Relaxed surfaces of V3TcB4 (Pmm2)

Miller indices refer to the conventional cell with roughly a = 3.0 Å, b = 3.1 Å, c = 8.1 Å. A slab's termination, or an adsorbate's site, needn't be the most stable one. Unless it was free, the lattice is the bulk crystal's, which may come from another functional.

A (001) slab (4 B, 1 Tc and 3 V atoms), relaxed in RPBE with the first 4 atoms held:
8
Lattice="2.9997 0 0 0 3.0767 0 0 0 21.0073" pbc="T T F"
V 0 0 6.078
B 1.5 1.538 6.678
B 0 1.538 7.699
V 1.5 0 8.361
V 0 1.538 10.043
B 1.5 0 10.718
B 0 0 11.785
Tc 1.5 1.538 12.336

A (001) slab with CO added as an adsorbate (16 B, 1 C, 1 O, 4 Tc and 12 V atoms), relaxed in RPBE with the first 16 atoms held:
34
Lattice="0 6.1534 0 -5.9994 -3.0767 0 0 0 21.0073" pbc="T T F"
Tc -4.5 -1.538 6.186
Tc -4.5 1.538 6.186
Tc -1.5 1.538 6.186
Tc -1.5 4.615 6.186
B -3 0 6.733
B 0 0 6.733
B -3 3.077 6.733
B 0 3.077 6.733
B -4.5 0 7.821
B -1.5 0 7.821
B -4.5 3.077 7.821
B -1.5 3.077 7.821
V -3 -1.538 8.459
V -3 1.538 8.459
V 0 1.538 8.459
V 0 4.615 8.459
V -1.508 0.026 10.135
V -1.508 3.051 10.135
V -4.498 0.002 10.168
V -4.498 3.074 10.168
B -3.024 -1.538 10.772
B -5.976 1.538 10.765
B -3.001 1.538 10.863
B -0.01 1.538 10.853
B -1.487 4.615 11.65
B -4.52 -1.538 11.825
B -4.47 1.538 11.868
B -1.505 1.538 11.868
V -2.931 -0.135 12.511
V -2.931 3.212 12.511
V -0.054 3.179 12.467
V -0.054 6.051 12.467
C -1.353 4.615 13.32
O -2.55 4.615 14.02
